Relaxed crystal structures

BaSr3Ti4O12 (P4/mmm), relaxed in r2SCAN:
{"group": "P4/mmm", "cell": {"a": 3.929, "c": 15.716}, "sites": [["Ba", "1a", 0, 0, 0], ["Sr", "1b", 0, 0, 0.5], ["Sr", "2g", 0, 0, 0.2524], ["Ti", "2h", 0.5, 0.5, 0.1288], ["Ti", "2h", 0.5, 0.5, 0.3762], ["O", "1c", 0.5, 0.5, 0], ["O", "1d", 0.5, 0.5, 0.5], ["O", "2h", 0.5, 0.5, 0.2522], ["O", "4i", 0, 0.5, 0.1305], ["O", "4i", 0, 0.5, 0.3762]]}

RaSr3Ti4O12 (P4/mmm), relaxed in r2SCAN:
{"group": "P4/mmm", "cell": {"a": 3.944, "c": 15.784}, "sites": [["Ra", "1a", 0, 0, 0], ["Sr", "1b", 0, 0, 0.5], ["Sr", "2g", 0, 0, 0.2539], ["Ti", "2h", 0.5, 0.5, 0.1315], ["Ti", "2h", 0.5, 0.5, 0.377], ["O", "1c", 0.5, 0.5, 0], ["O", "1d", 0.5, 0.5, 0.5], ["O", "2h", 0.5, 0.5, 0.2538], ["O", "4i", 0, 0.5, 0.1338], ["O", "4i", 0, 0.5, 0.3771]]}

BaCa3Ti4O12 (P4/mmm), relaxed in r2SCAN:
{"group": "P4/mmm", "cell": {"a": 3.89, "c": 15.549}, "sites": [["Ba", "1a", 0, 0, 0], ["Ca", "1b", 0, 0, 0.5], ["Ca", "2g", 0, 0, 0.2534], ["Ti", "2h", 0.5, 0.5, 0.1313], ["Ti", "2h", 0.5, 0.5, 0.3769], ["O", "1c", 0.5, 0.5, 0], ["O", "1d", 0.5, 0.5, 0.5], ["O", "2h", 0.5, 0.5, 0.2536], ["O", "4i", 0, 0.5, 0.1341], ["O", "4i", 0, 0.5, 0.377]]}

BaCa3Zr4O12 (P4/mmm), relaxed in r2SCAN:
{"group": "P4/mmm", "cell": {"a": 4.135, "c": 16.538}, "sites": [["Ba", "1a", 0, 0, 0], ["Ca", "1b", 0, 0, 0.5], ["Ca", "2g", 0, 0, 0.2516], ["Zr", "2h", 0.5, 0.5, 0.129], ["Zr", "2h", 0.5, 0.5, 0.3761], ["O", "1c", 0.5, 0.5, 0], ["O", "1d", 0.5, 0.5, 0.5], ["O", "2h", 0.5, 0.5, 0.252], ["O", "4i", 0, 0.5, 0.1317], ["O", "4i", 0, 0.5, 0.3761]]}

BaSr3Zr4O12 (P4/mmm), relaxed in r2SCAN:
{"group": "P4/mmm", "cell": {"a": 4.162, "c": 16.646}, "sites": [["Ba", "1a", 0, 0, 0], ["Sr", "1b", 0, 0, 0.5], ["Sr", "2g", 0, 0, 0.2513], ["Zr", "2h", 0.5, 0.5, 0.1274], ["Zr", "2h", 0.5, 0.5, 0.3757], ["O", "1c", 0.5, 0.5, 0], ["O", "1d", 0.5, 0.5, 0.5], ["O", "2h", 0.5, 0.5, 0.2512], ["O", "4i", 0, 0.5, 0.129], ["O", "4i", 0, 0.5, 0.3757]]}

BaCa3Ti4O12 (P4/mmm), relaxed in r2SCAN+U:
{"group": "P4/mmm", "cell": {"a": 3.893, "c": 15.563}, "sites": [["Ba", "1a", 0, 0, 0], ["Ca", "1b", 0, 0, 0.5], ["Ca", "2g", 0, 0, 0.2534], ["Ti", "2h", 0.5, 0.5, 0.1313], ["Ti", "2h", 0.5, 0.5, 0.3769], ["O", "1c", 0.5, 0.5, 0], ["O", "1d", 0.5, 0.5, 0.5], ["O", "2h", 0.5, 0.5, 0.2536], ["O", "4i", 0, 0.5, 0.1341], ["O", "4i", 0, 0.5, 0.3769]]}

CaTiO3 (Pnma), relaxed in r2SCAN+U:
{"group": "Pnma", "cell": {"a": 5.457, "b": 7.63, "c": 5.365}, "sites": [["Ca", "4c", 0.0423, 0.25, 0.9911], ["Ti", "4b", 0, 0, 0.5], ["O", "4c", 0.4802, 0.25, 0.0778], ["O", "8d", 0.2903, 0.0408, 0.709]]}
